Relaxed structures from a DFT study of an adatom of W on the Se face on free-standing monolayer WSSe (Janus 2H)

They can include metastable forms and reference structures, such as a clean host or a free molecule. Learned potentials proposed many of the starting structures, and made any amorphous part.

A slab (S36Se36W37, charge +2, net moment 4 μB), relaxed in r2SCAN+rVV10:
109
Lattice="19.4011 0 0 -9.7005 16.8018 0 0 0 19" pbc="T T F"
W 9.701 16.643 7.078
Se 3.264 1.899 8.633
Se 16.139 1.899 8.633
Se 0.001 1.956 8.598
Se 9.701 13.008 8.624
Se -7.97 15.798 8.582
Se 7.971 15.798 8.582
Se 6.488 1.873 8.671
Se 9.701 1.868 8.684
Se 12.914 1.873 8.671
Se -1.628 4.697 8.662
Se 1.629 4.697 8.662
Se 4.864 4.682 8.675
Se 8.089 4.668 8.685
Se 11.313 4.668 8.685
Se 14.538 4.682 8.675
Se -3.235 7.474 8.684
Se 0.001 7.477 8.683
Se 3.236 7.474 8.684
Se 6.468 7.463 8.686
Se 9.701 7.456 8.686
Se 12.934 7.463 8.686
Se 8.078 10.238 8.674
Se 11.324 10.238 8.674
Se -4.841 10.254 8.681
Se -1.614 10.267 8.687
Se 1.615 10.267 8.687
Se 4.842 10.254 8.681
Se -6.447 13.025 8.656
Se 6.449 13.025 8.657
Se -3.225 13.061 8.676
Se 0.001 13.064 8.685
Se 3.226 13.061 8.676
Se -4.81 15.87 8.657
Se -1.605 15.866 8.678
Se 1.606 15.866 8.678
Se 4.811 15.87 8.657
W 3.244 0.037 10.329
W 16.159 0.037 10.329
W 1.635 2.8 10.336
W 17.767 2.8 10.336
W 8.115 13.968 10.325
W 11.288 13.968 10.324
W 9.701 16.792 10.284
W 6.476 0.006 10.371
W 9.701 0.002 10.384
W 12.926 0.006 10.371
W 4.859 2.804 10.361
W 8.088 2.802 10.384
W 11.315 2.802 10.384
W 14.543 2.804 10.361
W 0.001 5.595 10.369
W 3.24 5.602 10.376
W 6.472 5.599 10.386
W 9.701 5.596 10.39
W 12.93 5.599 10.386
W 16.162 5.602 10.376
W -1.618 8.399 10.386
W 1.619 8.399 10.386
W 4.852 8.396 10.387
W 8.086 8.39 10.386
W 11.316 8.39 10.386
W 14.55 8.396 10.387
W -3.236 11.2 10.383
W 0.001 11.201 10.388
W 3.237 11.2 10.383
W 6.469 11.185 10.373
W 9.701 11.185 10.362
W 12.934 11.185 10.372
W -4.858 14.004 10.357
W -1.617 14.004 10.381
W 1.619 14.004 10.381
W 4.86 14.004 10.357
S 0.001 1.828 11.83
S -8.102 15.878 11.818
S 8.103 15.878 11.818
S 3.234 1.865 11.884
S 6.464 1.868 11.906
S 9.701 1.867 11.917
S 12.938 1.868 11.906
S 16.169 1.866 11.884
S -1.617 4.647 11.892
S 1.619 4.647 11.892
S 4.851 4.66 11.907
S 8.084 4.664 11.921
S 11.318 4.664 11.921
S 14.551 4.66 11.907
S -3.233 7.461 11.916
S 0.001 7.455 11.911
S 3.234 7.461 11.916
S 6.468 7.462 11.92
S 9.701 7.461 11.922
S 12.934 7.462 11.92
S -4.854 10.267 11.914
S -1.619 10.268 11.917
S 1.621 10.268 11.917
S 4.855 10.267 11.914
S 8.088 10.263 11.907
S 11.314 10.263 11.907
S -6.491 13.075 11.878
S -3.249 13.077 11.902
S 0.001 13.072 11.914
S 3.25 13.077 11.902
S 6.492 13.074 11.878
S 9.701 13.061 11.888
S -4.869 15.883 11.879
S -1.62 15.871 11.912
S 1.621 15.871 11.912
S 4.871 15.883 11.88

A slab (S36Se36W37, charge +2, net moment 2 μB), relaxed in r2SCAN+rVV10:
109
Lattice="19.4011 0 0 -9.7005 16.8018 0 0 0 19" pbc="T T F"
W -0.001 0.004 7.128
Se 3.266 1.881 8.584
Se 6.489 1.87 8.622
Se 9.703 1.869 8.635
Se 12.915 1.873 8.631
Se 16.131 1.889 8.598
Se -0.022 1.953 8.557
Se -1.639 4.687 8.623
Se 1.632 4.694 8.606
Se 4.865 4.68 8.617
Se 8.091 4.669 8.631
Se 11.314 4.67 8.636
Se 14.536 4.681 8.632
Se -3.238 7.473 8.633
Se -0.002 7.473 8.625
Se 3.237 7.476 8.622
Se 6.471 7.466 8.627
Se 9.703 7.461 8.631
Se 12.934 7.465 8.636
Se 8.081 10.249 8.618
Se 11.326 10.247 8.624
Se -4.842 10.258 8.632
Se -1.615 10.268 8.634
Se 1.615 10.269 8.629
Se 4.846 10.261 8.622
Se -6.447 13.036 8.618
Se 6.455 13.043 8.606
Se 9.705 13.033 8.587
Se -3.225 13.063 8.63
Se 0.001 13.067 8.634
Se 3.229 13.068 8.624
Se -7.994 15.813 8.575
Se 8.005 15.844 8.555
Se -4.811 15.866 8.615
Se -1.603 15.866 8.631
Se 1.611 15.869 8.631
Se 4.824 15.879 8.621
W 0.005 -0.001 10.285
W 3.249 0.028 10.293
W 6.478 0.006 10.325
W 9.702 0.003 10.335
W 12.926 0.006 10.329
W 16.163 0.047 10.306
W 1.645 2.789 10.281
W 4.857 2.804 10.308
W 8.088 2.805 10.332
W 11.313 2.805 10.338
W 14.542 2.806 10.324
W 17.74 2.784 10.308
W 0.002 5.592 10.312
W 3.243 5.603 10.316
W 6.473 5.601 10.327
W 9.7 5.601 10.337
W 12.927 5.602 10.338
W 16.158 5.605 10.331
W -1.617 8.398 10.332
W 1.619 8.398 10.325
W 4.854 8.399 10.326
W 8.086 8.396 10.328
W 11.315 8.395 10.334
W 14.549 8.398 10.337
W -3.234 11.199 10.334
W 0.002 11.201 10.333
W 3.238 11.201 10.325
W 6.47 11.193 10.317
W 9.701 11.193 10.31
W 12.935 11.189 10.327
W -4.854 14.004 10.318
W -1.615 14.003 10.333
W 1.62 14.004 10.33
W 4.86 14.005 10.311
W 8.111 13.984 10.283
W 11.299 13.973 10.297
S 0.004 1.85 11.802
S 3.236 1.871 11.839
S 1.622 4.647 11.83
S -1.617 4.654 11.843
S 4.851 4.664 11.849
S -6.481 13.069 11.843
S 6.487 13.075 11.83
S 9.698 13.063 11.843
S -8.091 15.873 11.805
S -4.859 15.881 11.841
S 4.864 15.876 11.841
S 8.102 15.875 11.801
S 6.464 1.872 11.854
S 9.698 1.869 11.868
S 12.932 1.87 11.863
S 16.156 1.873 11.865
S 8.082 4.669 11.866
S 11.313 4.669 11.872
S 14.547 4.668 11.864
S -3.233 7.466 11.867
S 0.004 7.453 11.851
S 3.236 7.462 11.854
S 6.468 7.467 11.86
S 9.698 7.468 11.867
S 12.931 7.468 11.869
S -4.852 10.267 11.866
S -1.615 10.266 11.864
S 1.623 10.265 11.859
S 4.856 10.269 11.854
S 8.087 10.268 11.851
S 11.311 10.267 11.856
S -3.242 13.074 11.857
S 0.004 13.069 11.863
S 3.249 13.073 11.85
S -1.617 15.871 11.864
S 1.62 15.869 11.865

A slab (S36Se36W37, charge +2), relaxed in r2SCAN+rVV10:
109
Lattice="19.4011 0 0 -9.7005 16.8018 0 0 0 19" pbc="T T F"
W 0.001 -0.001 7.176
Se 0.001 1.933 8.58
Se 3.259 1.881 8.559
Se 6.484 1.872 8.584
Se 9.701 1.87 8.588
Se 12.919 1.872 8.583
Se 16.143 1.882 8.559
Se -1.631 4.691 8.576
Se 1.633 4.691 8.576
Se 4.863 4.679 8.584
Se 8.089 4.67 8.589
Se 11.313 4.67 8.589
Se 14.539 4.679 8.583
Se -3.237 7.475 8.584
Se 0.001 7.475 8.582
Se 3.238 7.475 8.584
Se 6.47 7.466 8.588
Se 9.701 7.463 8.589
Se 12.932 7.466 8.588
Se -4.846 10.261 8.584
Se -1.615 10.269 8.586
Se 1.616 10.269 8.586
Se 4.847 10.261 8.584
Se 8.081 10.251 8.584
Se 11.322 10.251 8.584
Se -6.453 13.043 8.577
Se 6.455 13.042 8.576
Se 9.702 13.038 8.56
Se -3.227 13.065 8.583
Se 0.001 13.067 8.586
Se 3.228 13.065 8.582
Se -8.028 15.835 8.583
Se 8.029 15.835 8.582
Se -4.821 15.87 8.577
Se -1.608 15.869 8.585
Se 1.609 15.869 8.584
Se 4.823 15.87 8.576
W 0 0.001 10.284
W 3.25 0.03 10.268
W 6.477 0.005 10.283
W 9.701 0.003 10.288
W 12.926 0.005 10.283
W 16.153 0.03 10.268
W 1.651 2.798 10.268
W 4.857 2.804 10.277
W 8.088 2.805 10.289
W 11.314 2.805 10.289
W 14.546 2.804 10.276
W 17.751 2.799 10.268
W 0.001 5.598 10.274
W 3.243 5.606 10.283
W 6.473 5.602 10.289
W 9.701 5.601 10.292
W 12.929 5.602 10.289
W 16.159 5.606 10.283
W -1.618 8.4 10.284
W 1.619 8.4 10.285
W 4.854 8.399 10.288
W 8.086 8.395 10.289
W 11.316 8.396 10.289
W 14.549 8.4 10.288
W -3.234 11.2 10.285
W 0.001 11.201 10.287
W 3.236 11.2 10.285
W 6.467 11.191 10.283
W 9.701 11.194 10.278
W 12.935 11.191 10.283
W -4.852 14.003 10.275
W -1.616 14.004 10.285
W 1.617 14.004 10.285
W 4.853 14.003 10.274
W 8.102 13.973 10.268
W 11.3 13.973 10.269
S 0 1.871 11.79
S 3.242 1.872 11.818
S 6.469 1.87 11.816
S 9.701 1.869 11.821
S 12.934 1.871 11.815
S 16.16 1.872 11.817
S -1.62 4.665 11.802
S 1.621 4.665 11.803
S 4.854 4.667 11.815
S 8.086 4.668 11.824
S 11.317 4.668 11.824
S 14.548 4.667 11.815
S -3.234 7.467 11.817
S 0.001 7.46 11.81
S 3.236 7.467 11.818
S 6.469 7.467 11.822
S 9.701 7.466 11.824
S 12.933 7.467 11.821
S -4.85 10.266 11.818
S -1.617 10.267 11.816
S 1.619 10.267 11.816
S 4.852 10.266 11.818
S 8.087 10.265 11.815
S 11.316 10.265 11.815
S -6.47 13.065 11.803
S -3.239 13.072 11.811
S 0.001 13.07 11.816
S 3.241 13.072 11.81
S 6.471 13.066 11.803
S 9.701 13.058 11.818
S -8.081 15.867 11.791
S -4.85 15.873 11.803
S -1.615 15.87 11.818
S 1.617 15.87 11.817
S 4.851 15.873 11.802
S 8.081 15.866 11.79

A slab (S36Se36W37, net moment 6 μB), relaxed in r2SCAN+rVV10:
109
Lattice="19.4011 0 0 -9.7005 16.8018 0 0 0 19" pbc="T T F"
W 9.7 16.8 6.978
Se 0.002 1.942 8.714
Se -8.018 15.831 8.714
Se 8.019 15.831 8.713
Se 3.252 1.876 8.765
Se 6.477 1.869 8.787
Se 9.702 1.868 8.793
Se 12.927 1.869 8.787
Se 16.152 1.877 8.765
Se -1.625 4.685 8.776
Se 1.626 4.685 8.776
Se 4.858 4.672 8.787
Se 8.087 4.668 8.794
Se 11.316 4.669 8.794
Se 14.545 4.673 8.787
Se -3.235 7.472 8.791
Se 0 7.472 8.789
Se 3.236 7.471 8.791
Se 6.468 7.467 8.793
Se 9.701 7.466 8.794
Se 12.934 7.468 8.793
Se -4.847 10.265 8.791
Se -1.616 10.268 8.794
Se 1.616 10.268 8.793
Se 4.847 10.264 8.791
Se 8.081 10.26 8.787
Se 11.319 10.261 8.787
Se 9.701 13.049 8.765
Se -6.456 13.053 8.777
Se -3.229 13.067 8.79
Se 0 13.067 8.794
Se 3.23 13.066 8.79
Se 6.456 13.052 8.777
Se -4.829 15.867 8.776
Se -1.611 15.868 8.791
Se 1.613 15.868 8.791
Se 4.831 15.867 8.776
W 0.001 0 10.405
W 3.246 0.008 10.463
W 6.472 0.001 10.485
W 9.702 0.001 10.492
W 12.931 0.001 10.485
W 16.157 0.008 10.463
W 1.631 2.806 10.463
W 4.856 2.802 10.481
W 8.087 2.801 10.491
W 11.318 2.802 10.491
W 14.548 2.803 10.48
W 17.773 2.806 10.463
W -3.236 5.603 10.485
W 0.001 5.598 10.479
W 3.238 5.602 10.485
W 6.47 5.601 10.491
W 9.702 5.601 10.493
W 12.934 5.602 10.491
W -4.851 8.401 10.492
W -1.617 8.401 10.49
W 1.617 8.4 10.49
W 4.851 8.4 10.492
W 8.084 8.4 10.491
W 11.318 8.4 10.491
W -6.466 11.198 10.485
W -3.234 11.202 10.49
W 0 11.201 10.493
W 3.233 11.201 10.491
W 6.466 11.197 10.485
W 9.7 11.197 10.481
W -4.852 14.003 10.479
W -1.616 14.002 10.491
W 1.617 14.002 10.491
W 4.852 14.003 10.479
W 8.085 13.988 10.463
W 11.316 13.988 10.464
S 0.002 1.846 11.955
S 3.232 1.865 12.001
S 6.466 1.867 12.017
S 9.702 1.867 12.022
S 12.938 1.867 12.016
S 16.172 1.865 12.001
S -1.616 4.658 12.006
S 1.618 4.658 12.007
S 4.851 4.665 12.016
S 8.085 4.667 12.022
S 11.319 4.667 12.022
S 14.553 4.665 12.016
S -3.233 7.466 12.02
S 0 7.461 12.016
S 3.234 7.465 12.02
S 6.468 7.467 12.022
S 9.701 7.468 12.022
S 12.934 7.468 12.022
S -4.852 10.269 12.02
S -1.618 10.267 12.021
S 1.617 10.267 12.021
S 4.851 10.268 12.02
S 8.085 10.27 12.017
S 11.315 10.271 12.016
S -6.475 13.072 12.007
S -3.239 13.072 12.017
S 0 13.069 12.022
S 3.24 13.071 12.016
S 6.475 13.072 12.007
S 9.7 13.072 12.001
S -8.101 15.879 11.956
S -4.856 15.873 12.007
S -1.617 15.869 12.02
S 1.619 15.869 12.02
S 4.858 15.873 12.007
S 8.102 15.879 11.956

A slab (S36Se36W37, net moment 6 μB), relaxed in r2SCAN+rVV10:
109
Lattice="19.4011 0 0 -9.7005 16.8018 0 0 0 19" pbc="T T F"
W 17.783 0.931 6.84
Se 0.006 1.869 8.894
Se 3.24 1.871 8.926
Se 6.47 1.868 8.929
Se 9.7 1.868 8.929
Se 12.929 1.871 8.925
Se 16.164 1.87 8.893
Se -1.616 4.674 8.912
Se 1.624 4.669 8.926
Se 4.854 4.668 8.931
Se 8.085 4.668 8.932
Se 11.315 4.669 8.931
Se 14.545 4.669 8.926
Se -3.235 7.468 8.924
Se 0.002 7.468 8.924
Se 3.236 7.468 8.928
Se 6.468 7.467 8.932
Se 9.7 7.467 8.932
Se 12.932 7.468 8.928
Se -4.85 10.267 8.926
Se -1.616 10.267 8.924
Se 1.618 10.267 8.926
Se 4.851 10.266 8.928
Se 8.084 10.265 8.931
Se 11.317 10.266 8.929
Se -6.466 13.066 8.925
Se -3.232 13.068 8.924
Se 0.001 13.068 8.924
Se 3.234 13.067 8.924
Se 6.469 13.061 8.926
Se 9.7 13.061 8.927
Se -8.077 15.865 8.912
Se -4.848 15.869 8.925
Se -1.616 15.869 8.926
Se 1.616 15.87 8.924
Se 4.845 15.865 8.912
Se 8.085 15.863 8.894
W 0.003 -0.001 10.604
W 3.233 0.001 10.619
W 6.468 0 10.625
W 9.701 0 10.625
W 12.937 0.002 10.619
W 16.167 -0.001 10.603
W -1.616 2.802 10.603
W 1.629 2.807 10.632
W 4.854 2.8 10.628
W 8.085 2.8 10.629
W 11.316 2.8 10.627
W 14.54 2.806 10.632
W -3.233 5.597 10.619
W 0.001 5.598 10.619
W 3.236 5.603 10.627
W 6.469 5.601 10.63
W 9.701 5.601 10.63
W 12.933 5.603 10.628
W -4.85 8.4 10.625
W -1.616 8.4 10.622
W 1.618 8.401 10.624
W 4.851 8.401 10.628
W 8.084 8.4 10.63
W 11.318 8.401 10.629
W -6.467 11.201 10.625
W -3.233 11.201 10.623
W 0.001 11.201 10.623
W 3.234 11.201 10.624
W 6.466 11.199 10.627
W 9.702 11.198 10.628
W -8.085 14.002 10.62
W -4.849 14.001 10.622
W -1.616 14.001 10.623
W 1.618 14.002 10.622
W 4.853 14.002 10.619
W 8.084 13.989 10.632
S -0.003 1.865 12.135
S 16.172 1.864 12.135
S -1.616 4.66 12.144
S -8.089 15.872 12.145
S 4.857 15.872 12.144
S 8.084 15.873 12.136
S 3.237 1.865 12.157
S 6.469 1.865 12.158
S 9.701 1.865 12.157
S 12.933 1.865 12.157
S 1.617 4.67 12.157
S 4.851 4.667 12.158
S 8.085 4.666 12.16
S 11.318 4.667 12.159
S 14.552 4.67 12.157
S -3.232 7.464 12.151
S -0.001 7.464 12.151
S 3.233 7.469 12.157
S 6.467 7.468 12.16
S 9.702 7.468 12.16
S 12.936 7.469 12.158
S -4.849 10.268 12.154
S -1.616 10.267 12.152
S 1.616 10.268 12.154
S 4.848 10.268 12.157
S 8.084 10.268 12.159
S 11.32 10.268 12.158
S -6.468 13.07 12.151
S -3.233 13.068 12.152
S 0.002 13.068 12.152
S 3.236 13.071 12.151
S 6.465 13.067 12.157
S 9.704 13.067 12.157
S -4.852 15.868 12.151
S -1.616 15.867 12.154
S 1.621 15.869 12.151

A slab (S36Se36W37, charge +1, net moment 5 μB), relaxed in r2SCAN+rVV10:
109
Lattice="19.4011 0 0 -9.7005 16.8018 0 0 0 19" pbc="T T F"
W -9.43 16.644 6.933
Se 0.009 1.905 8.798
Se 3.256 1.892 8.81
Se 6.481 1.872 8.829
Se 9.704 1.868 8.833
Se 12.929 1.868 8.829
Se 16.155 1.874 8.816
Se -1.62 4.679 8.825
Se 1.626 4.681 8.827
Se 4.861 4.677 8.832
Se 8.089 4.669 8.835
Se 11.318 4.667 8.834
Se 14.547 4.672 8.829
Se -3.232 7.47 8.832
Se 0.002 7.47 8.834
Se 3.237 7.472 8.836
Se 6.469 7.466 8.837
Se 9.702 7.462 8.835
Se 12.935 7.464 8.833
Se -4.845 10.26 8.83
Se -1.614 10.267 8.834
Se 1.618 10.267 8.837
Se 4.849 10.263 8.836
Se 8.08 10.254 8.832
Se 11.32 10.253 8.829
Se -6.459 13.046 8.82
Se 9.69 13.037 8.81
Se -3.23 13.066 8.83
Se 0.002 13.066 8.834
Se 3.232 13.065 8.834
Se 6.46 13.053 8.827
Se -8.047 15.848 8.843
Se 8.056 15.842 8.798
Se -4.827 15.873 8.82
Se -1.607 15.868 8.83
Se 1.616 15.867 8.832
Se 4.838 15.866 8.825
W 3.255 0.033 10.512
W 6.476 0.003 10.526
W 9.704 0.001 10.532
W 12.934 0.001 10.528
W 16.162 0.006 10.516
W 19.393 0.005 10.508
W 1.633 2.801 10.517
W 4.86 2.805 10.525
W 8.09 2.802 10.533
W 11.319 2.801 10.532
W 14.549 2.802 10.524
W 17.777 2.802 10.516
W -3.235 5.6 10.528
W 0.001 5.597 10.527
W 3.24 5.603 10.531
W 6.474 5.601 10.536
W 9.704 5.599 10.536
W 12.935 5.599 10.532
W -4.85 8.398 10.532
W -1.616 8.4 10.533
W 1.619 8.4 10.535
W 4.853 8.399 10.537
W 8.087 8.395 10.536
W 11.319 8.395 10.533
W -3.235 11.2 10.53
W 0 11.201 10.535
W 3.236 11.2 10.535
W 6.469 11.195 10.531
W 9.701 11.191 10.525
W 12.936 11.192 10.526
W -4.857 14.006 10.518
W -1.616 14.003 10.53
W 1.618 14.002 10.533
W 4.854 14.003 10.527
W 8.091 13.987 10.517
W 11.3 13.967 10.512
S 0.001 1.862 12.034
S -6.475 13.066 12.049
S -8.082 15.868 12.019
S -4.852 15.877 12.049
S 8.089 15.87 12.034
S 3.242 1.871 12.058
S 6.472 1.868 12.06
S 9.705 1.867 12.064
S 12.938 1.867 12.06
S 16.169 1.867 12.051
S -1.618 4.659 12.054
S 1.621 4.661 12.055
S 4.855 4.666 12.062
S 8.089 4.666 12.067
S 11.321 4.665 12.065
S 14.553 4.664 12.06
S -3.233 7.464 12.062
S 0 7.462 12.062
S 3.236 7.466 12.066
S 6.47 7.466 12.067
S 9.704 7.464 12.067
S 12.936 7.464 12.064
S -4.85 10.266 12.061
S -1.618 10.268 12.063
S 1.618 10.268 12.065
S 4.853 10.267 12.066
S 8.087 10.264 12.062
S 11.319 10.264 12.06
S -3.242 13.073 12.054
S -0.001 13.07 12.063
S 3.239 13.071 12.062
S 6.475 13.068 12.055
S 9.701 13.059 12.058
S -1.615 15.87 12.061
S 1.62 15.87 12.062
S 4.857 15.874 12.055

A slab (S36Se36W37, charge +1, net moment 5 μB), relaxed in r2SCAN+rVV10:
109
Lattice="19.4011 0 0 -9.7005 16.8018 0 0 0 19" pbc="T T F"
W 9.666 16.774 7.09
Se 7.934 15.782 8.548
Se 3.267 1.886 8.621
Se 16.135 1.89 8.618
Se 0.002 2.016 8.564
Se -1.634 4.707 8.647
Se 1.636 4.707 8.648
Se -6.44 13.033 8.647
Se 6.443 13.029 8.646
Se 9.704 13.028 8.618
Se -7.951 15.794 8.562
Se -4.806 15.865 8.648
Se 4.804 15.867 8.646
Se 6.487 1.872 8.666
Se 9.701 1.868 8.678
Se 12.915 1.872 8.664
Se 4.865 4.682 8.666
Se 8.089 4.67 8.678
Se 11.313 4.67 8.677
Se 14.538 4.682 8.665
Se -3.236 7.479 8.674
Se 0.001 7.481 8.673
Se 3.238 7.479 8.675
Se 6.469 7.467 8.678
Se 9.702 7.462 8.678
Se 12.934 7.467 8.677
Se 8.08 10.248 8.665
Se 11.324 10.248 8.665
Se -4.841 10.259 8.674
Se -1.613 10.27 8.681
Se 1.616 10.27 8.681
Se 4.843 10.258 8.675
Se -3.221 13.062 8.673
Se 0.001 13.066 8.681
Se 3.223 13.062 8.671
Se -1.605 15.866 8.675
Se 1.605 15.866 8.675
W -0.001 -0.001 10.194
W 3.256 0.019 10.32
W 16.148 0.023 10.315
W 1.644 2.81 10.32
W 14.544 2.805 10.35
W 17.758 2.81 10.318
W 8.094 13.973 10.315
W 11.313 13.973 10.317
W 6.476 0.004 10.366
W 9.701 0.002 10.379
W 12.925 0.005 10.364
W 4.858 2.804 10.352
W 8.087 2.804 10.376
W 11.315 2.804 10.376
W 0.001 5.599 10.353
W 3.242 5.606 10.366
W 6.472 5.602 10.376
W 9.701 5.601 10.38
W 12.931 5.602 10.375
W 16.161 5.607 10.364
W -4.851 8.4 10.378
W -1.617 8.401 10.377
W 1.619 8.401 10.377
W 4.853 8.4 10.379
W 8.086 8.397 10.375
W 11.317 8.397 10.375
W -3.233 11.2 10.377
W 0.001 11.202 10.382
W 3.236 11.201 10.377
W 6.467 11.191 10.364
W 9.702 11.193 10.35
W 12.936 11.192 10.364
W -4.851 14.003 10.353
W -1.615 14.003 10.377
W 1.618 14.003 10.377
W 4.854 14.004 10.351
S 0 1.824 11.779
S -8.12 15.889 11.779
S 8.118 15.888 11.775
S 3.229 1.864 11.866
S 6.463 1.87 11.897
S 9.701 1.869 11.909
S 12.94 1.87 11.896
S 16.173 1.864 11.864
S -1.617 4.65 11.876
S 1.618 4.651 11.878
S 4.851 4.661 11.897
S 8.085 4.667 11.91
S 11.318 4.668 11.91
S 14.552 4.662 11.895
S -3.233 7.463 11.906
S 0.001 7.455 11.899
S 3.235 7.464 11.907
S 6.47 7.467 11.909
S 9.702 7.468 11.91
S 12.933 7.467 11.909
S -4.853 10.269 11.906
S -1.617 10.267 11.91
S 1.62 10.267 11.91
S 4.856 10.27 11.906
S 8.09 10.271 11.896
S 11.314 10.271 11.895
S -6.482 13.075 11.876
S -3.243 13.075 11.899
S 0.002 13.071 11.91
S 3.247 13.076 11.897
S 6.485 13.077 11.874
S 9.702 13.075 11.864
S -4.864 15.878 11.878
S -1.619 15.871 11.907
S 1.621 15.872 11.906
S 4.867 15.879 11.874

A slab (S36Se36W37, charge +1, net moment 5 μB), relaxed in r2SCAN+rVV10:
109
Lattice="19.4011 0 0 -9.7005 16.8018 0 0 0 19" pbc="T T F"
W 9.425 16.635 6.932
Se -0.009 1.903 8.8
Se 3.246 1.873 8.817
Se 6.472 1.867 8.83
Se 9.697 1.867 8.834
Se 12.92 1.872 8.83
Se 16.146 1.891 8.812
Se -1.626 4.68 8.829
Se 1.62 4.678 8.826
Se 4.853 4.671 8.83
Se 8.083 4.667 8.834
Se 11.312 4.668 8.836
Se 14.541 4.677 8.833
Se -3.237 7.471 8.837
Se -0.002 7.47 8.835
Se 3.232 7.469 8.833
Se 6.466 7.464 8.834
Se 9.699 7.462 8.835
Se 12.932 7.466 8.837
Se -4.849 10.263 8.837
Se -1.618 10.267 8.838
Se 1.614 10.267 8.835
Se 4.845 10.26 8.831
Se 8.081 10.253 8.829
Se 11.321 10.254 8.833
Se 6.458 13.046 8.821
Se 9.711 13.037 8.811
Se -6.46 13.053 8.829
Se -3.232 13.065 8.835
Se -0.002 13.066 8.836
Se 3.23 13.066 8.831
Se -8.056 15.842 8.8
Se 8.048 15.849 8.847
Se -4.839 15.865 8.826
Se -1.616 15.866 8.834
Se 1.607 15.867 8.831
Se 4.827 15.872 8.822
W 0.008 0.005 10.511
W 3.239 0.006 10.518
W 6.467 0.001 10.53
W 9.697 0.001 10.533
W 12.925 0.003 10.528
W 16.145 0.032 10.514
W 1.625 2.802 10.517
W 4.852 2.801 10.525
W 8.082 2.8 10.533
W 11.311 2.802 10.534
W 14.541 2.805 10.527
W 17.768 2.801 10.519
W -0.001 5.597 10.528
W 3.235 5.6 10.529
W 6.466 5.599 10.533
W 9.697 5.599 10.536
W 12.928 5.601 10.536
W 16.161 5.602 10.532
W -1.619 8.399 10.536
W 1.616 8.399 10.534
W 4.85 8.397 10.533
W 8.082 8.395 10.533
W 11.314 8.395 10.536
W 14.548 8.399 10.537
W -3.236 11.2 10.536
W 0 11.201 10.536
W 3.235 11.199 10.531
W 6.465 11.192 10.527
W 9.7 11.191 10.526
W 12.932 11.194 10.532
W -4.854 14.002 10.529
W -1.618 14.001 10.534
W 1.616 14.003 10.532
W 4.857 14.005 10.52
W 8.1 13.966 10.513
W 11.31 13.987 10.518
S -0.001 1.862 12.037
S -8.088 15.87 12.037
S 8.082 15.867 12.021
S 3.233 1.866 12.052
S 6.464 1.867 12.061
S 9.696 1.867 12.065
S 12.929 1.868 12.061
S 16.159 1.871 12.06
S -1.621 4.661 12.056
S 1.618 4.659 12.056
S 4.849 4.664 12.061
S 8.08 4.665 12.066
S 11.312 4.666 12.067
S 14.545 4.666 12.063
S -3.235 7.465 12.067
S 0 7.462 12.063
S 3.233 7.464 12.063
S 6.465 7.464 12.065
S 9.697 7.464 12.067
S 12.931 7.466 12.068
S -4.853 10.267 12.067
S -1.617 10.267 12.066
S 1.619 10.267 12.064
S 4.851 10.265 12.062
S 8.082 10.263 12.06
S 11.314 10.264 12.063
S -6.475 13.067 12.056
S -3.239 13.07 12.063
S 0.001 13.069 12.064
S 3.242 13.072 12.055
S 6.475 13.065 12.05
S 9.7 13.059 12.059
S -4.856 15.873 12.056
S -1.62 15.869 12.063
S 1.615 15.869 12.062
S 4.851 15.876 12.051
